Relaxed surfaces of BiHgF8 (P-1)

Miller indices refer to the conventional cell with roughly a = 8.4 Å, b = 9.2 Å, c = 9.3 Å, alpha = 71.7°, beta = 72.5°, gamma = 87.7°. A slab's termination, or an adsorbate's site, needn't be the most stable one. Unless it was free, the lattice is the bulk crystal's, which may come from another functional.

A (121) slab (12 Bi, 96 F and 12 Hg atoms), relaxed in r2SCAN+rVV10 with the first 62 atoms held:
120
Lattice="10.5681 0 0 -0.2574 15.5454 0 0 0 29.704" pbc="T T F"
F 1.93 3.024 12.367
F 7.215 3.026 12.364
F 4.059 0.407 12.474
F 9.343 0.405 12.471
F 2.48 5.636 12.565
F 7.765 5.638 12.562
Hg 0.932 4.583 12.818
Hg 6.218 4.585 12.814
Bi 1.474 9.951 12.789
Bi 6.759 9.954 12.79
F -0.158 11.033 12.782
F 5.126 11.035 12.779
F 7.051 13.681 12.85
Bi 0.134 14.76 12.842
Bi 5.418 14.763 12.843
F 1.766 13.679 12.853
F 4.67 3.533 13.067
F 9.953 3.531 13.07
F 3.091 8.762 13.158
F 8.375 8.764 13.161
F -0.065 6.143 13.268
F 5.22 6.145 13.265
F 1.157 0.702 13.859
F 6.442 0.704 13.86
F 2.213 11.075 14.254
F 7.496 11.078 14.256
F 4.523 13.877 14.33
F 9.804 13.874 14.328
F 0.673 8.921 14.439
F 5.956 8.924 14.439
Hg 4.223 7.684 14.851
Hg 9.507 7.685 14.853
F 2.488 6.448 15.265
F 7.774 6.445 15.265
F 3.926 1.495 15.376
F 9.207 1.493 15.374
F 0.948 4.294 15.45
F 6.233 4.292 15.448
F 2.005 14.667 15.845
F 7.287 14.665 15.844
F 3.227 9.227 16.436
F 8.509 9.225 16.439
F 0.07 6.607 16.546
F 5.355 6.606 16.543
F 3.777 11.839 16.634
F 9.059 11.836 16.637
Bi 3.028 0.609 16.862
Bi 8.311 0.606 16.861
F 1.395 1.69 16.851
F 6.679 1.688 16.854
F 3.32 4.337 16.922
F 8.604 4.334 16.925
Bi 1.687 5.418 16.915
Bi 6.971 5.416 16.914
Hg 2.23 10.786 16.886
Hg 7.512 10.784 16.89
F 0.682 9.734 17.139
F 5.965 9.731 17.142
F 4.387 14.964 17.233
F 9.671 14.962 17.23
F 1.232 12.345 17.337
F 6.514 12.343 17.34
F 1.139 4.645 7.333
F 6.288 4.663 7.302
F 4.654 2.228 7.7
F 10.056 2.236 7.652
F 0.379 12.42 8.376
F 0.893 15.048 8.562
Bi 0.223 3.68 8.773
Bi 5.457 3.673 8.776
F 9.1 4.695 8.785
Hg 9.926 13.944 8.839
F 3.77 4.687 8.899
F 7.113 2.485 9.03
F 8.375 12.864 9.024
F 1.866 2.474 9.113
F 8.861 15.509 9.261
F 0.953 4.833 10.245
F 6.237 4.8 10.243
F 4.767 2.544 10.43
F 10.033 2.613 10.426
Hg 2.935 1.463 10.848
Hg 8.2 1.499 10.827
F 1.18 0.245 11.163
F 6.463 0.271 11.158
F 2.388 10.862 11.312
F 7.699 10.852 11.321
F 4.609 13.642 11.436
F 9.948 13.618 11.374
F 0.693 8.489 11.722
F 5.979 8.49 11.723
F 2.469 6.88 17.982
F 7.75 6.88 17.981
F 9.121 1.727 18.268
F 3.782 1.751 18.33
F 0.774 4.507 18.392
F 6.031 4.518 18.383
F 1.982 15.124 18.541
F 7.267 15.098 18.546
Hg 0.227 13.906 18.856
Hg 5.529 13.87 18.877
F 3.697 12.756 19.278
F 8.963 12.825 19.274
F 2.208 10.537 19.459
F 7.493 10.57 19.461
F 4.612 15.405 20.443
F 1.295 12.895 20.591
F 5.355 2.505 20.68
F 6.616 12.884 20.674
F 9.96 10.682 20.805
Hg 3.804 1.426 20.865
F 4.63 10.674 20.919
Bi 2.939 11.69 20.931
Bi 8.273 11.697 20.928
F 2.268 0.321 21.142
F 2.782 2.95 21.328
F 9.076 13.141 22.004
F 3.673 13.133 22.052
F 2.022 10.725 22.371
F 7.441 10.707 22.402

A (111) slab (8 Bi, 64 F and 8 Hg atoms), relaxed in r2SCAN+rVV10 with the first 34 atoms held:
80
Lattice="10.5681 0 0 3.7309 10.1934 0 0 0 28.953" pbc="T T F"
F 5.755 1.148 11.933
F 0.471 1.152 11.932
F 4.648 8.396 12.18
F 9.933 8.395 12.178
Bi 4.122 2.144 12.355
Bi 9.407 2.146 12.357
F 2.506 3.383 12.491
F 7.789 3.383 12.494
F 3.224 0.738 13.364
F 8.511 0.739 13.367
F 5.66 5.826 13.442
F 10.946 5.829 13.44
F 4.888 3.101 13.882
F 10.173 3.103 13.883
F 3.116 6.009 14.288
F 8.401 6.013 14.286
Hg 4.663 7.075 14.478
Hg 9.949 7.078 14.475
F 6.21 8.141 14.667
F 11.496 8.144 14.665
F 0.707 0.857 15.07
F 5.993 0.859 15.071
F 3.666 8.325 15.513
F 8.951 8.328 15.511
F 2.37 3.221 15.586
F 7.657 3.222 15.589
F 3.091 0.576 16.459
F 8.375 0.577 16.462
Bi 1.474 1.814 16.596
Bi 6.759 1.816 16.598
F 4.679 5.759 16.775
F 9.964 5.757 16.773
F 5.126 2.812 17.02
F 10.41 2.808 17.021
F 4.677 1.978 7.358
F 2.071 2.049 8.02
Hg 3.587 3.132 8.389
F 5.093 4.283 8.657
F 3.196 7.067 8.772
F 8.327 7.03 8.855
F 2.449 4.332 9.4
F 4.872 9.386 9.415
F 10.008 9.399 9.382
F 5.563 6.694 10.246
F 10.786 6.711 10.184
Bi 9.159 7.948 10.392
Bi 3.931 7.956 10.372
F 3.404 1.708 10.533
F 8.615 1.687 10.609
F 12.82 8.91 10.777
F 7.503 8.903 10.891
F 4.926 3.773 11.246
F 10.211 3.801 11.244
Hg 6.66 5.034 11.398
Hg 11.934 5.069 11.4
F 3.13 6.32 11.467
F 8.419 6.271 11.483
F 11.482 7.833 17.486
F 6.193 7.883 17.47
Hg 7.952 9.119 17.555
Hg 13.245 9.084 17.553
F 0.67 0.158 17.709
F 5.955 0.187 17.707
F 7.109 5.25 18.062
F 12.36 5.244 18.176
F 2.266 2.273 18.344
F 7.477 2.252 18.42
Bi 5.453 6.205 18.561
Bi 10.68 6.197 18.581
F 9.049 7.459 18.707
F 3.826 7.442 18.769
F 9.74 4.767 19.538
F 4.604 4.754 19.571
F 12.163 9.822 19.553
F 6.285 7.123 20.097
F 11.415 7.086 20.181
F 9.519 9.87 20.296
Hg 7.294 0.827 20.564
F 8.81 1.91 20.933
F 6.204 1.982 21.595

A (121) slab (20 Bi, 160 F and 20 Hg atoms), relaxed in r2SCAN+rVV10 with the first 78 atoms held:
200
Lattice="10.5681 0 0 -0.2574 15.5454 0 0 0 37.8478" pbc="T T F"
F 2.488 6.448 15.265
F 7.774 6.445 15.265
F 3.926 1.495 15.376
F 9.207 1.493 15.374
F 0.948 4.294 15.45
F 6.233 4.292 15.448
F 2.005 14.667 15.845
F 7.287 14.665 15.844
F 3.227 9.227 16.436
F 8.509 9.225 16.439
F 0.07 6.607 16.546
F 5.355 6.606 16.543
F 3.777 11.839 16.634
F 9.059 11.836 16.637
Bi 3.028 0.609 16.862
Bi 8.311 0.606 16.861
F 1.395 1.69 16.851
F 6.679 1.688 16.854
F 3.32 4.337 16.922
F 8.604 4.334 16.925
Bi 1.687 5.418 16.915
Bi 6.971 5.416 16.914
Hg 2.23 10.786 16.886
Hg 7.512 10.784 16.89
F 0.682 9.734 17.139
F 5.965 9.731 17.142
F 4.387 14.964 17.233
F 9.671 14.962 17.23
F 1.232 12.345 17.337
F 6.514 12.343 17.34
F 2.454 6.905 17.932
F 7.736 6.903 17.931
F 3.766 1.733 18.328
F 9.051 1.73 18.326
F 0.792 4.532 18.402
F 6.073 4.53 18.4
F 1.968 15.125 18.511
F 7.253 15.122 18.511
Hg 0.235 13.885 18.923
Hg 5.518 13.886 18.925
F 3.785 12.646 19.336
F 9.068 12.649 19.337
F -0.063 7.696 19.448
F 5.219 7.693 19.446
F 2.245 10.492 19.52
F 7.528 10.495 19.522
F 3.556 5.32 19.916
F 8.842 5.323 19.917
F 4.521 15.425 20.511
F 9.807 15.427 20.508
F 1.366 12.806 20.615
F 6.65 12.808 20.618
F 0.046 2.494 20.706
F 5.328 2.492 20.709
Bi 4.323 6.807 20.933
Bi 9.608 6.81 20.934
F 2.691 7.888 20.926
F 7.975 7.891 20.923
Hg 3.781 1.439 20.962
Hg 9.067 1.441 20.958
F 4.615 10.535 20.997
F 9.9 10.537 20.994
Bi 2.983 11.616 20.986
Bi 8.267 11.619 20.987
F 2.234 0.387 21.214
F 7.519 0.389 21.21
F 0.656 5.619 21.305
F 5.94 5.618 21.302
F 2.783 2.998 21.412
F 8.069 3 21.409
F 3.748 13.103 22.003
F 9.034 13.105 22.004
F 5.062 7.931 22.398
F 10.345 7.934 22.4
F 2.085 10.73 22.472
F 7.372 10.732 22.474
F 3.522 5.777 22.583
F 8.805 5.78 22.583
F 4.51 3.707 7.755
F 0.771 3.225 8.141
F 8.602 4.238 8.441
F 8.011 11.107 8.702
F 9.136 1.411 8.886
F 9.736 13.138 8.92
F 3.246 1.497 9.332
F 6.117 1.991 9.395
Hg 7.924 12.857 9.423
Bi 9.886 3.159 9.467
Bi 4.443 3.113 9.618
F 6.076 12.608 9.828
F 7.829 14.701 10.001
F 2.813 4.1 10.157
F 5.6 4.525 10.444
F -0.055 4.739 10.535
F 0.529 2.095 10.74
F 8.452 2.927 10.953
F 5.289 15.223 10.971
F 0.86 14.899 11.093
Hg 7.321 1.056 11.281
F 2.109 10.929 11.379
F 7.854 10.86 11.423
F 4.443 2.27 11.512
Hg 2.426 1.163 11.637
F 5.962 8.705 11.634
F 9.422 13.044 11.731
F 3.795 13.051 11.723
F 0.599 8.496 11.819
F 9.245 0.248 12.29
F 6.782 13.257 12.431
F 7.836 5.309 12.499
F 2.292 5.914 12.578
F 2.095 3.191 12.8
Bi 5.041 14.162 12.75
Bi -0.174 14.399 12.805
F 6.7 2.857 12.9
Hg 0.878 4.68 12.942
Bi 1.469 9.888 12.908
Bi 6.793 10.004 12.85
F 5.154 11.116 12.886
Hg 6.107 4.687 13.007
F 3.167 8.73 13.032
F 3.471 15.451 13.028
F 10.258 6.179 13.237
F 5.504 6.516 13.201
F 8.306 8.652 13.196
F 6.467 0.192 13.34
F 10.024 3.452 13.264
F 10.312 10.792 13.281
F 1.334 13.209 13.263
F 1.082 0.499 13.492
F 4.354 4.133 13.512
F 2.376 10.96 14.338
F 7.589 11.098 14.324
F 5.941 8.982 14.479
F 9.479 14.062 14.51
F 0.91 8.684 14.556
F 4.781 13.498 14.582
Hg 4.202 7.701 14.845
Hg 9.528 7.731 14.891
Hg 1.809 4.524 23.003
Hg 7.051 4.494 22.957
F 5.1 3.541 23.292
F 6.843 13.709 23.338
F 0.972 14.272 23.266
F 0.07 3.244 23.369
F 8.99 1.127 23.524
F 3.635 1.265 23.51
F 1.656 8.093 24.336
F 4.929 11.726 24.356
F 10.112 12.033 24.508
F 6.266 1.433 24.567
F 0.507 5.709 24.646
F 6.32 6.047 24.611
F 6.554 8.773 24.584
F 4.42 14.561 24.585
F 8.273 3.573 24.652
F 2.843 3.496 24.816
Hg -0.097 7.538 24.841
F 2.282 12.319 24.82
Bi 4.542 2.338 24.94
Hg 5.133 7.545 24.905
F 9.878 9.368 24.947
F 0.856 1.109 24.962
Bi 9.786 2.222 24.998
F 3.915 9.034 25.048
Bi 5.927 13.371 25.042
Bi 0.712 13.608 25.098
F 3.718 6.311 25.27
F 8.743 6.917 25.348
F 9.539 14.514 25.417
F 7.333 11.977 25.558
F 5.412 3.729 26.029
F 1.958 14.72 26.125
F 6.899 14.726 26.117
F 0.049 3.52 26.214
Hg 3.585 11.062 26.211
F 1.568 9.955 26.335
F 8.724 1.365 26.424
F 3.901 1.296 26.469
Hg 9.258 11.169 26.567
F 4.893 12.871 26.755
F 8.126 9.298 26.895
F 0.464 12.547 26.876
F 5.482 10.13 27.107
F 6.066 7.486 27.313
F 0.411 7.7 27.404
F 3.197 8.125 27.691
F 8.492 13.069 27.846
F 10.245 15.163 28.019
Bi 1.568 9.112 28.23
Bi 6.693 9.066 28.381
Hg 8.397 14.914 28.425
F -0.107 10.234 28.453
F 2.764 10.729 28.516
F 6.585 14.633 28.928
F 7.443 10.814 28.962
F 8.568 1.118 29.146
F 7.977 7.987 29.407
F 5.24 9 29.707
F 1.501 8.519 30.093

A (111) slab (12 Bi, 96 F and 12 Hg atoms), relaxed in r2SCAN+rVV10 with the first 50 atoms held:
120
Lattice="10.5681 0 0 3.7309 10.1934 0 0 0 35.1628" pbc="T T F"
F 4.888 3.101 13.882
F 10.173 3.103 13.883
F 3.116 6.009 14.288
F 8.401 6.013 14.286
Hg 4.663 7.075 14.478
Hg 9.949 7.078 14.475
F 6.21 8.141 14.667
F 11.496 8.144 14.665
F 0.707 0.857 15.07
F 5.993 0.859 15.071
F 3.666 8.325 15.513
F 8.951 8.328 15.511
F 2.37 3.221 15.586
F 7.657 3.222 15.589
F 3.091 0.576 16.459
F 8.375 0.577 16.462
Bi 1.474 1.814 16.596
Bi 6.759 1.816 16.598
F 4.679 5.759 16.775
F 9.964 5.757 16.773
F 5.126 2.812 17.02
F 10.41 2.808 17.021
F 6.219 7.807 17.466
F 11.505 7.804 17.464
Hg 7.954 9.105 17.581
Hg 13.237 9.106 17.582
F 0.673 0.211 17.697
F 5.956 0.213 17.698
F 7.051 5.209 18.141
F 12.335 5.206 18.143
F 2.213 2.259 18.388
F 7.496 2.261 18.39
Bi 5.418 6.204 18.567
Bi 10.702 6.202 18.565
F 3.801 7.441 18.704
F 9.085 7.441 18.701
F 4.523 4.797 19.576
F 9.804 4.796 19.574
F 6.958 9.886 19.65
F 12.24 9.883 19.652
F 6.185 7.16 20.093
F 11.467 7.158 20.092
F 4.413 10.07 20.496
F 9.696 10.067 20.498
Hg 2.23 0.942 20.685
Hg 7.512 0.939 20.687
F 3.777 2.008 20.874
F 9.059 2.005 20.877
F 2.005 4.917 21.281
F 7.287 4.915 21.279
F 5.296 2.311 7.726
F 2.627 2.427 8.027
Hg 4.096 3.463 8.629
F 8.472 7.196 8.896
F 3.346 7.424 8.934
F 5.605 4.614 9.035
F 2.841 4.647 9.509
F 10.224 9.449 9.527
F 4.987 9.693 9.682
F 10.901 6.749 10.294
F 5.651 7.017 10.466
Bi 9.284 8.025 10.496
F 3.345 1.755 10.565
F 8.435 1.998 10.551
Bi 3.998 8.268 10.595
F 7.678 9.079 10.967
F 12.855 9.184 10.952
F 10.292 3.901 11.241
F 4.854 3.748 11.305
Hg 6.595 5.142 11.294
Hg 12.087 5.153 11.482
F 8.436 6.387 11.496
F 3.2 6.574 11.582
F 10.903 1.203 11.827
F 5.708 1.112 11.957
Bi 9.331 2.319 12.281
F 10.059 8.402 12.304
Bi 4.064 2.11 12.399
F 4.661 8.644 12.442
F 7.786 3.711 12.518
F 2.436 3.378 12.563
F 8.351 0.969 13.328
F 3.134 0.719 13.427
F 5.665 5.826 13.405
F 10.96 5.801 13.438
F 6.501 2.216 21.725
F 3.759 7.299 21.736
F 1.228 2.191 21.758
F 9.11 7.048 21.835
F 9.674 4.307 22.644
F 4.456 4.64 22.6
F 5.962 9.566 22.721
Bi 2.829 5.907 22.764
Bi 8.13 5.698 22.881
F 11.132 9.809 22.858
F 11.752 6.905 23.206
F 6.558 6.815 23.336
F 3.693 1.443 23.58
F 9.025 1.631 23.667
Hg 5.374 2.865 23.681
Hg 10.865 2.875 23.869
F 7.169 4.116 23.921
F 2.039 4.27 23.858
F 8.336 9.026 24.211
F 13.514 9.132 24.196
F 9.026 6.02 24.612
F 3.548 6.262 24.598
Bi 6.625 9.943 24.568
F 1.242 1.001 24.696
Bi 11.908 10.186 24.667
F 6.559 1.268 24.869
F 5.636 8.517 25.481
F 10.967 8.762 25.636
F 4.052 3.37 25.654
F 1.287 3.404 26.128
F 3.546 0.593 26.229
F 8.988 0.821 26.266
Hg 2.796 4.555 26.534
F 4.265 5.591 27.136
F 12.165 5.707 27.437
